Relaxed surfaces of ScAl3N4 (Cm)

Miller indices refer to the conventional cell with roughly a = 11.6 Å, b = 3.2 Å, c = 5.6 Å, beta = 118.8°. A slab's termination, or an adsorbate's site, needn't be the most stable one. Unless it was free, the lattice is the bulk crystal's, which may come from another functional.

A (71-1) slab (48 Al, 64 N and 16 Sc atoms), relaxed in r2SCAN with the first 48 atoms held:
128
Lattice="6.4493 0 0 -3.1074 19.517 0 0 0 26.4751" pbc="T T F"
Sc 1.67 7.136 11.776
Al 4.863 7.092 11.814
Sc 0.116 16.894 11.776
Al 3.31 16.85 11.814
Al 1.646 2.643 12.036
N 0.006 3.696 12.05
Al 0.093 12.401 12.036
N -1.548 13.454 12.05
Al 4.832 2.583 12.091
N 3.261 3.679 12.111
Al 3.278 12.342 12.091
N 1.707 13.437 12.111
N 1.772 9.094 12.222
N 0.219 18.853 12.222
N 4.795 8.939 12.255
N 3.241 18.698 12.255
Sc 0.077 9.514 13.219
Sc -1.477 19.272 13.219
Al 3.27 9.47 13.256
Al 1.717 19.229 13.256
Al 0.053 5.021 13.478
Al 3.239 4.962 13.533
N 4.862 6.074 13.492
Al 1.685 14.72 13.533
Al -1.5 14.78 13.478
N 3.308 15.832 13.492
N 1.668 6.057 13.553
N 0.114 15.815 13.553
N 4.756 1.559 13.697
N 1.733 1.714 13.664
N 3.202 11.317 13.697
N 0.18 11.473 13.664
Sc 0.038 2.134 14.661
Al 3.231 2.09 14.699
Al 1.677 11.848 14.699
Sc -1.516 11.892 14.661
Al 4.91 7.399 14.92
N 3.269 8.452 14.934
Al 3.356 17.158 14.92
N 1.715 18.211 14.934
Al 1.646 7.34 14.975
N 0.075 8.435 14.996
Al 0.092 17.098 14.975
N -1.479 18.194 14.996
N 3.163 3.937 15.139
N 0.14 4.092 15.106
N 1.609 13.695 15.139
N -1.413 13.851 15.106
Sc 1.542 0.043 7.799
N 0.078 6.353 7.823
N -1.541 16.167 7.827
N 0.267 1.534 7.997
Al 4.968 5.499 8.01
N 3.31 6.195 8.004
N -1.453 11.392 8.016
Al 3.349 15.295 8.023
N 1.685 15.982 8.01
Al 1.642 5.518 8.057
Al -0.38 9.952 8.109
Al 0.019 15.312 8.059
N 2.992 1.413 8.261
N 1.244 10.93 8.399
Sc 4.879 2.086 8.671
Sc 3.163 11.822 8.656
Al 1.577 2.331 9.035
Al -0.088 12.116 9.045
N 5.029 4.128 9.228
Al 3.347 7.671 9.198
N 5.06 8.71 9.197
N 3.41 13.895 9.221
Al 1.73 17.473 9.213
Al 0.077 7.503 9.302
N -0.067 13.947 9.339
N 3.404 18.409 9.271
N 1.535 4.172 9.353
Al -1.565 17.272 9.363
N 0.011 18.271 9.41
N 1.665 8.417 9.507
Sc 3.343 4.708 10.251
Sc 1.737 14.484 10.253
Al -0.007 4.621 10.362
Al 1.629 10.062 10.44
Al -1.608 14.369 10.36
Al 3.229 0.3 10.514
Al -0.031 0.228 10.615
N 1.569 1.31 10.73
N 4.859 1.307 10.669
Al 4.826 10.015 10.656
N 3.263 11.074 10.667
N 3.413 6.652 10.835
N -0.045 11.076 10.769
N 1.827 16.412 10.849
N -0.097 6.441 10.878
N -1.653 16.174 10.901
Al 1.639 4.485 16.128
Sc 4.894 4.567 16.122
Al 0.05 14.319 16.113
Sc 3.363 14.381 16.097
N 3.258 1.088 16.298
Al 1.737 0.031 16.392
Al 3.357 9.716 16.361
Al 0.018 9.77 16.39
N -1.538 10.784 16.437
N 1.675 10.813 16.448
Al 1.67 19.494 16.362
N 0.041 0.96 16.566
N 1.612 6.346 16.611
N 4.924 6.58 16.65
N 0.028 16.139 16.622
N 3.345 16.326 16.649
Al 0.09 7.224 17.147
Al -1.504 17.016 17.155
Al 1.666 12.524 17.25
Al 3.246 2.56 17.453
Al -1.533 12.299 17.513
N 1.651 3.374 17.645
N 0.045 13.16 17.631
Al 0.048 2.544 17.693
N 4.861 3.304 17.728
Sc 3.257 6.962 17.728
N 3.304 13.07 17.714
Sc 1.675 16.768 17.765
N 0.21 8.796 17.994
N 3.224 8.881 18.043
N -1.484 18.576 17.989
N 1.784 18.651 18.035
Al -3.051 19.373 18.313
Sc 1.684 9.858 18.589

A (71-1) slab (24 Al, 32 N and 8 Sc atoms), relaxed in r2SCAN with the first 28 atoms held:
64
Lattice="6.4493 0 0 -1.5537 9.7585 0 0 0 25.4732" pbc="T T F"
Al -0.025 0.205 10.649
Al 3.239 0.265 10.594
N 1.599 1.317 10.608
N 4.854 1.3 10.669
N -0.061 6.561 10.812
N 3.365 6.716 10.779
Sc 1.67 7.136 11.776
Al 4.863 7.092 11.814
Al 1.646 2.643 12.036
N 0.006 3.696 12.05
Al 4.832 2.583 12.091
N 3.261 3.679 12.111
N 1.772 9.094 12.222
N 4.795 8.939 12.255
Sc 0.077 9.514 13.219
Al 3.27 9.47 13.256
Al 0.053 5.021 13.478
Al 3.239 4.962 13.533
N 4.862 6.074 13.492
N 1.668 6.057 13.553
N 4.756 1.559 13.697
N 1.733 1.714 13.664
Sc 0.038 2.134 14.661
Al 3.231 2.09 14.699
Al 4.91 7.399 14.92
N 3.269 8.452 14.934
Al 1.646 7.34 14.975
N 0.075 8.435 14.996
Sc -1.516 9.606 7.337
Al 2.01 9.695 7.681
N 0.026 6.446 7.767
N 0.113 1.647 7.89
N 3.225 6.226 7.943
N 3.101 1.626 8.037
Al 1.565 5.513 8.011
Al 4.907 5.589 8.022
Sc 4.875 2.296 8.773
Al 1.575 2.221 8.872
Al 0.026 7.633 9.231
Al 3.287 7.657 9.177
N 1.639 8.64 9.248
N 4.903 8.688 9.192
N 1.483 4.142 9.278
N 4.989 4.291 9.294
Sc 3.253 4.734 10.267
Al 0.004 4.673 10.378
N 0.068 4.108 15.125
N 3.198 3.951 15.174
Al 1.615 4.425 16.133
N 3.218 1.097 16.248
Sc 4.88 4.607 16.241
Al 3.166 9.696 16.409
Al 1.702 0.014 16.48
N -0.016 0.854 16.542
N 1.605 6.243 16.557
N 4.91 6.68 16.746
Al 0.156 7.183 17.171
Al 3.22 2.51 17.437
Al -0.001 2.405 17.596
N 1.59 3.262 17.614
N 4.848 3.223 17.748
Sc 3.093 6.93 17.83
N 2.361 8.703 17.83
N 0.837 8.715 17.903

A (201) slab (24 Al, 32 N and 8 Sc atoms), relaxed in r2SCAN with the first 24 atoms held:
64
Lattice="6.4103 0 0 1.6026 9.8014 0 0 0 26.4566" pbc="T T F"
N 1.603 0.854 11.447
N 4.808 0.854 11.447
Al 3.205 1.902 11.436
Al 6.41 1.902 11.436
N 1.603 5.35 11.418
N 4.808 5.35 11.418
Al 1.603 7.185 11.718
Al 4.808 7.185 11.718
N 3.205 7.603 12.649
N 6.41 7.603 12.649
N 3.205 3.189 12.926
N 6.41 3.189 12.926
Al 1.603 4.297 12.971
Al 4.808 4.297 12.971
Sc 3.205 9.584 13.228
Sc 6.41 9.584 13.228
N 3.205 0.342 14.307
N 6.41 0.342 14.307
N 1.603 5.647 14.336
N 4.808 5.647 14.336
Al 3.205 6.695 14.325
Al 6.41 6.695 14.325
Al 3.205 2.177 14.607
Al 6.41 2.177 14.607
Sc 1.604 9.229 7.815
N 1.545 0.337 8.459
N 4.865 0.334 8.455
N 3.227 6.007 8.706
N 6.391 6.012 8.701
Al 4.808 6.813 8.931
Al 1.604 6.613 9.067
Al 1.599 1.939 9.216
Al 4.811 1.935 9.212
N 3.207 2.69 9.708
N 6.408 2.71 9.718
N 1.603 8.228 10.005
N 4.809 8.211 10.137
Al 3.255 9.238 10.114
Al 6.361 9.238 10.112
Sc 3.23 4.706 10.335
Sc 6.386 4.714 10.335
N 1.595 2.749 15.398
N 4.814 2.631 15.485
N 3.206 8.001 15.618
N 6.414 8.019 15.686
Al 1.607 9.028 15.964
Al 4.806 9.029 15.992
Sc 4.849 4.596 16.178
Sc 1.562 4.678 16.193
Al 1.595 1.789 17.032
N 3.11 0.739 17.167
N 6.512 0.706 17.171
Al 4.819 1.572 17.212
N 3.223 5.171 17.225
Al 3.22 6.991 17.336
N 6.392 5.343 17.352
Al 6.408 7.276 17.546
N 1.737 7.837 18.046
N 4.679 7.877 18.029
N 4.83 3.028 18.447
N 1.585 3.074 18.429
Al 3.218 3.787 18.422
Al 6.4 3.884 18.472
Sc 3.179 9.248 18.499

A (100) slab (18 Al, 24 N and 6 Sc atoms), relaxed in r2SCAN with the first 24 atoms held:
48
Lattice="5.5965 0 0 0 6.4103 0 0 0 30.0798" pbc="T T F"
Al 0.89 1.603 12.51
Al 0.89 4.808 12.51
Al 3.734 0 12.588
Al 3.734 3.205 12.588
N 5.594 0 13.06
N 2.761 1.603 13.122
N 5.594 3.205 13.06
N 2.761 4.808 13.122
Sc 0 0 15.139
Al 2.762 1.603 15.084
Sc 0 3.205 15.139
Al 2.762 4.808 15.084
N 3.601 0 15.666
N 3.601 3.205 15.666
N 1.036 1.603 15.774
N 1.036 4.808 15.774
Al 3.689 0 17.57
Al 0.936 1.603 17.648
Al 3.689 3.205 17.57
Al 0.936 4.808 17.648
N 2.796 1.603 18.12
N 2.796 4.808 18.12
N 5.56 0 18.182
N 5.56 3.205 18.182
Al 3.614 0 7.694
N 2.625 1.454 7.937
Al 0.843 1.611 7.88
Al 0.843 4.799 7.88
N 2.625 4.956 7.938
N 5.448 0 8.075
N 0.111 3.205 8.209
Sc 2.809 1.639 9.977
Sc 2.809 4.772 9.977
Al 5.537 0 10.131
Al 5.543 3.205 10.061
N 0.812 1.589 10.611
N 0.812 4.821 10.611
N 3.794 0 10.7
N 3.83 3.205 10.744
Al 0.007 0.094 20.067
Al 0.007 3.111 20.067
Sc 2.63 4.808 20.178
Sc 2.868 1.603 20.365
N 0.899 1.603 20.532
N 0.672 4.808 20.753
N 3.898 3.351 20.943
N 3.899 6.265 20.943
Al 4.726 4.808 21.713

A (511) slab (48 Al, 64 N and 16 Sc atoms), relaxed in r2SCAN with the first 48 atoms held:
128
Lattice="9.8812 0 0 -2.0291 12.738 0 0 0 26.4377" pbc="T T F"
N 8.803 3.056 11.218
N 7.788 9.425 11.218
N 8.337 6.278 11.261
N 7.322 12.647 11.261
N 3.419 3.911 11.49
Al 2.059 5.238 11.498
N 2.404 10.28 11.49
Al 1.045 11.607 11.498
N 3.916 0.52 11.643
Sc 2.584 2.025 11.554
N 2.901 6.889 11.643
Sc 1.57 8.394 11.554
Al 6.968 2.786 11.698
Al 5.954 9.155 11.698
Al 6.488 5.935 11.777
Al 5.474 12.304 11.777
N 6.752 1.108 12.704
N 6.203 4.255 12.66
N 5.737 7.477 12.704
N 5.189 10.624 12.66
Al 0.475 0.068 12.94
N 0.82 5.11 12.932
Al -0.54 6.437 12.94
N -0.195 11.479 12.932
Sc -0.015 3.224 12.996
Sc -1.029 9.593 12.996
N 1.317 1.719 13.085
Al 4.369 3.985 13.141
N 0.302 8.088 13.085
Al 3.355 10.354 13.141
Al 4.904 0.765 13.219
Al 3.889 7.134 13.219
N 4.153 2.307 14.146
N 3.604 5.454 14.102
N 3.138 8.676 14.146
N 2.59 11.823 14.102
Al 7.757 1.267 14.382
Sc 7.267 4.423 14.438
N 8.102 6.309 14.374
Al 6.742 7.636 14.382
Sc 6.253 10.792 14.438
N 7.087 12.678 14.374
N 8.599 2.918 14.527
N 7.584 9.287 14.527
Al 1.77 5.184 14.583
Al 0.756 11.553 14.583
Al 2.304 1.964 14.661
Al 1.29 8.333 14.661
N 4.104 0.738 8.439
Al 4.535 2.443 8.362
Sc 5.783 12.262 8.449
N 3.633 3.941 8.525
Sc 6.792 5.973 8.451
N 2.785 7.901 8.575
N 8.438 1.378 8.741
N 8.19 4.577 8.68
N 7.462 7.772 8.693
N 2.577 9.437 8.677
N 7.189 10.928 8.679
Al 7.632 2.93 9.022
Al 6.582 9.279 9.037
Al 2.463 0.397 9.078
Al 1.967 3.639 9.143
Al 1.328 6.919 9.089
Al 0.875 9.845 9.163
N 1.479 1.887 9.681
N 5.896 2.734 9.81
N 1.093 5.15 9.797
N 0.293 8.234 9.818
N 0.09 11.449 9.803
Sc 4.163 7.276 9.998
Al 3.671 10.253 10.041
Al 4.666 4.222 10.133
N 5.576 5.763 10.108
N 5.086 9.071 10.081
N 4.557 11.916 10.079
Sc 5.304 0.668 10.168
Al 9.529 1.495 10.227
Al 9.082 4.833 10.274
Al 8.435 7.874 10.27
Al 8.065 11.145 10.292
N 1.566 3.497 15.543
N 0.5 9.856 15.483
N 2.086 0.303 15.579
N 1.025 6.669 15.595
N 6.468 1.187 15.699
N 5.429 7.514 15.714
Al 5.141 2.471 15.801
Al 4.098 8.812 15.776
N 5.931 4.134 15.904
N 4.901 10.467 15.873
Al 0.236 0.056 16.003
Sc 4.616 5.666 16.001
Al -0.847 6.423 16.041
Sc 3.645 12.051 16.006
Al -0.275 3.112 16.142
Al -1.284 9.468 16.104
N 7.88 11.087 16.828
N 9.253 1.429 16.937
N 8.775 4.699 16.893
N 8.16 7.832 16.951
Al 1.387 9.957 17.216
N 3.942 2.311 17.328
Al 2.477 3.605 17.318
N 2.884 8.811 17.254
Al 7.396 1.126 17.4
Al 6.269 7.712 17.432
Al 6.159 10.804 17.396
Sc 3.073 0.38 17.538
Al 6.997 4.387 17.481
Sc 1.953 6.967 17.543
N 2.336 11.503 17.534
N 3.234 5.331 17.578
Al 3.946 10.308 18.044
N 5.049 12.128 17.98
N 6.1 5.955 18.154
N 6.887 2.681 18.341
Al 0.053 4.847 18.349
N 5.643 9.273 18.266
N 0.007 9.676 18.431
Al -0.947 11.186 18.363
N 1.036 3.351 18.451
Al 5.13 2.774 18.719
N 1.49 0.122 18.797
Sc 0.156 1.604 18.826
Al 4.591 5.229 18.838
N 0.403 6.524 18.806
Sc -0.938 7.982 18.846

A (51-1) slab (36 Al, 48 N and 12 Sc atoms), relaxed in r2SCAN with the first 36 atoms held:
96
Lattice="7.52 0 0 -0.0672 12.8984 0 0 0 26.1264" pbc="T T F"
N 5.794 0.092 11.193
N 5.937 3.115 11.19
N 5.761 6.541 11.193
N 5.904 9.564 11.19
Al 1.69 4.812 11.643
Al 1.656 11.261 11.643
Al 1.637 1.626 11.685
Al 1.604 8.075 11.685
N 2.745 0.009 11.858
N 2.7 3.203 11.915
N 2.712 6.458 11.858
N 2.667 9.652 11.915
Sc 6.149 4.812 12.249
Sc 6.115 11.261 12.249
Al 6.115 1.618 12.278
Al 6.082 8.067 12.278
N 0.323 1.695 13.064
N 0.467 4.719 13.062
N 0.29 8.144 13.064
N 0.433 11.168 13.062
Al 3.739 6.416 13.514
Al 3.705 12.865 13.514
Al 3.687 3.23 13.556
Al 3.653 9.679 13.556
N 4.795 1.612 13.729
N 4.761 8.061 13.729
N 4.749 4.806 13.786
N 4.716 11.256 13.786
Al 0.645 3.221 14.15
Sc 0.678 6.415 14.121
Al 0.611 9.671 14.15
Sc 0.645 12.865 14.121
N 2.373 3.299 14.936
N 2.516 6.322 14.933
N 2.339 9.748 14.936
N 2.482 12.771 14.933
N 1.783 3.284 7.565
N 1.75 9.733 7.565
N 6.266 0.002 8.194
Sc 1.872 1.558 8.233
N 6.232 6.452 8.194
Sc 1.838 8.008 8.233
Al 5.323 1.548 8.257
Al 5.296 4.898 8.266
Al 5.289 7.997 8.257
Al 5.263 11.347 8.266
N 5.939 3.23 8.378
N 5.905 9.68 8.378
Al 2.016 4.54 8.737
Al 1.982 10.99 8.737
N 3.752 1.415 9.188
N 3.719 7.865 9.188
N 3.719 4.997 9.273
N 3.685 11.446 9.273
Al 7.198 3.182 9.783
Al 7.164 9.631 9.783
Al 7.171 0.031 9.853
Al 7.137 6.48 9.853
N 0.699 1.593 10.006
N 0.679 4.864 10.01
N 0.666 8.043 10.006
N 0.645 11.313 10.01
Sc 4.109 3.143 10.296
Sc 4.075 9.592 10.296
Al 4.013 0.031 10.429
Al 3.98 6.48 10.429
Al 5.756 4.81 15.331
Al 5.722 11.259 15.331
Al 5.822 1.667 15.414
Al 5.788 8.116 15.414
N 6.842 3.264 15.549
N 6.809 9.713 15.549
N 6.643 6.431 15.661
N 6.609 12.88 15.661
Al 2.707 4.816 15.985
Al 2.673 11.266 15.985
Sc 2.814 1.532 16.196
Sc 2.78 7.981 16.196
N 4.412 4.887 16.65
N 4.378 11.336 16.65
Al 0.657 3.186 16.947
Al 0.623 9.635 16.947
N 4.785 1.69 17.031
N 4.752 8.139 17.031
N 1.122 1.48 17.335
N 1.46 4.746 17.277
Al 5.303 6.402 17.326
N 1.089 7.929 17.335
N 1.426 11.195 17.277
Al 5.269 12.852 17.326
Al 0.372 6.179 17.466
Al 0.339 12.628 17.466
Sc 5.242 3.737 18.008
Sc 5.208 10.186 18.008
N 6.4 5.38 18.371
N 6.366 11.83 18.371

A (511) slab (24 Al, 32 N and 8 Sc atoms), relaxed in r2SCAN with the first 24 atoms held:
64
Lattice="6.4493 0 0 1.5544 9.7582 0 0 0 26.3595" pbc="T T F"
N 4.816 9.174 11.218
N 1.561 9.22 11.261
Al 1.601 2.858 11.498
N 3.125 3.991 11.49
Sc 4.856 2.871 11.554
N 6.552 3.949 11.643
Al 4.794 7.32 11.698
Al 1.608 7.341 11.777
N 3.223 6.796 12.66
N 6.417 6.842 12.704
Al 6.457 0.479 12.94
N 1.532 1.613 12.932
Sc 3.263 0.493 12.996
N 4.959 1.571 13.085
Al 3.201 4.942 13.141
Al 6.465 4.963 13.219
N 1.63 4.417 14.102
N 4.824 4.464 14.146
Sc 3.225 7.873 14.438
Al 6.418 7.859 14.382
N 1.494 8.993 14.374
N 4.921 8.951 14.527
Al 1.608 2.564 14.583
Al 4.872 2.585 14.661
Al 4.755 4.92 8.162
N 6.332 4.164 8.443
Sc 1.652 7.639 8.438
N 3.188 4.213 8.548
N 6.409 8.595 8.708
N 3.217 8.81 8.674
Al 4.764 7.97 8.956
Al 6.43 2.5 9.083
Al 3.197 2.529 9.157
N 4.825 1.75 9.7
N 1.582 1.862 9.832
N 4.696 6.307 9.874
Al 3.105 5.272 10.116
Sc 6.546 5.328 10.149
N 1.733 6.454 10.135
Al 6.459 9.643 10.23
Al 3.137 9.712 10.285
N 3.249 2.039 15.476
N 6.474 2.112 15.599
N 6.294 6.564 15.706
Al 4.835 5.438 15.781
N 3.314 6.492 15.904
Al 6.407 0.236 16.025
Sc 1.557 5.482 16.001
Al 3.346 0.217 16.121
N 3.18 9.528 16.84
N 6.463 9.307 16.968
Al 3.314 2.939 17.204
N 4.682 4.236 17.245
Al 3.17 7.791 17.425
N 1.926 4.119 17.52
Al 6.359 7.387 17.459
Sc 6.483 3.187 17.591
Al 3.349 5.486 18.025
N 1.672 6.907 17.993
N 4.636 7.014 18.236
Al 1.681 0.885 18.333
N 3.332 1.546 18.427
Sc 4.901 0.422 18.832
N 6.545 1.534 18.783

A (100) slab (9 Al, 12 N and 3 Sc atoms), relaxed in r2SCAN with the first 8 atoms held:
24
Lattice="3.2052 0 0 0 5.5965 0 0 0 28.1174" pbc="T T F"
Al 1.603 2.762 12.51
Sc 0 0 12.565
N 0 3.601 13.091
N 1.603 1.036 13.2
Al 0 3.689 14.996
Al 1.603 0.936 15.073
N 1.603 2.796 15.546
N 0 5.56 15.607
Sc 1.603 2.736 7.244
Al 0 5.544 7.97
N 1.603 0.862 8.08
N 0 3.721 8.087
Al 1.603 0.959 9.998
Al 0 3.654 10.003
N 0 5.573 10.336
N 1.603 2.763 10.566
Al 0 5.572 17.558
Sc 1.603 2.788 17.756
N 1.603 0.765 18.045
N 0 3.873 18.199
Al 1.603 0.816 20.013
Al 0 3.626 20.148
N 1.603 2.671 20.257
N 0 5.49 20.389

A (201) slab (24 Al, 32 N and 8 Sc atoms), relaxed in r2SCAN with the first 28 atoms held:
64
Lattice="6.4103 0 0 1.6026 9.8014 0 0 0 25.3777" pbc="T T F"
N 1.603 5.647 10.368
N 4.808 5.647 10.368
Al 3.205 6.695 10.357
Al 6.41 6.695 10.357
Al 3.205 2.177 10.639
Al 6.41 2.177 10.639
N 1.603 2.595 11.57
N 4.808 2.595 11.57
N 3.205 7.982 11.847
N 6.41 7.982 11.847
Al 1.603 9.09 11.892
Al 4.808 9.09 11.892
Sc 1.603 4.575 12.149
Sc 4.808 4.575 12.149
Al 1.603 1.687 13.247
Al 4.808 1.687 13.247
N 3.205 5.135 13.228
N 6.41 5.135 13.228
N 3.205 0.638 13.257
N 6.41 0.638 13.257
Al 3.205 6.97 13.529
Al 6.41 6.97 13.529
N 1.603 7.388 14.459
N 4.808 7.388 14.459
N 1.603 2.973 14.736
N 4.808 2.973 14.736
Al 3.205 4.082 14.781
Al 6.41 4.082 14.781
N 1.598 1.217 7.545
N 2.405 5.223 7.469
N 4.004 5.219 7.471
N 4.809 1.165 7.572
Al 3.211 1.973 7.733
Al 6.401 1.982 7.731
Al 1.722 6.803 8.036
Al 4.687 6.801 8.035
N 6.41 7.372 8.515
N 3.205 7.666 8.715
N 6.406 3.373 8.99
Al 1.703 4.262 8.953
Al 4.704 4.266 8.962
N 3.206 3.184 9.134
Sc 6.408 9.563 9.054
Sc 3.208 9.69 9.115
N 3.239 0.308 10.263
N 6.377 0.331 10.253
Sc 1.603 9.41 15.084
Sc 4.808 9.41 15.084
Al 1.602 6.428 16.1
Al 4.808 6.428 16.1
N 1.603 0.193 16.224
N 4.808 0.193 16.224
N 3.205 5.414 16.17
N 6.41 5.413 16.17
Al 1.603 2.079 16.482
Al 4.808 2.08 16.481
N 3.205 2.605 17.263
N 6.41 2.605 17.263
Al 3.205 8.586 17.395
Al 6.41 8.587 17.394
N 1.602 7.761 17.453
N 4.808 7.761 17.452
Sc 3.204 4.374 17.958
Sc 6.411 4.373 17.958

A (11-1) slab (18 Al, 24 N and 6 Sc atoms), relaxed in r2SCAN with the first 16 atoms held:
48
Lattice="5.9999 0 0 -2.5341 5.4389 0 0 0 29.7981" pbc="T T F"
N -2.055 5.206 13.013
Al 3.822 1.324 13.079
N 2.195 2.258 13.128
Al -0.49 4.119 13.056
Al 0.809 1.365 13.986
N -0.846 2.421 13.986
Sc 2.571 4.029 14.004
N 0.819 5.148 14.003
Al 2.901 0.023 15.837
N 1.336 1.111 15.794
Al 4.678 2.668 15.86
N 3.051 3.601 15.91
N 4.209 1.052 16.784
Al 1.665 2.709 16.768
N 0.01 3.764 16.767
Sc 3.427 5.373 16.785
N -2.053 4.978 7.445
N 2.298 2.447 7.571
Al 3.713 1.451 7.89
Al -0.561 4.132 7.853
Sc 0.841 1.304 8.29
Al 2.611 4.081 8.33
N -0.875 2.445 8.535
N 0.934 5.114 8.461
N 3.109 3.864 10.238
N 1.337 0.885 10.289
Al 4.654 2.775 10.367
Al 0.422 5.406 10.36
Al 5.967 0.014 11.188
N 4.294 1.069 11.216
Sc 1.733 2.653 11.179
N -0.017 3.79 11.247
Al 3.777 1.344 18.609
N 2.203 2.438 18.57
Al -0.474 4.011 18.635
N -2.099 4.982 18.741
N -0.913 2.377 19.5
Al 2.499 4.03 19.529
N 0.858 5.097 19.511
Sc 0.865 1.317 19.634
Al 4.678 2.641 21.372
N 3.059 3.683 21.376
Al 0.42 5.26 21.431
N 1.338 0.791 21.636
Al 3.232 5.408 21.977
N 4.279 0.955 22.14
N 0.115 3.558 22.115
Sc 1.731 2.576 22.529
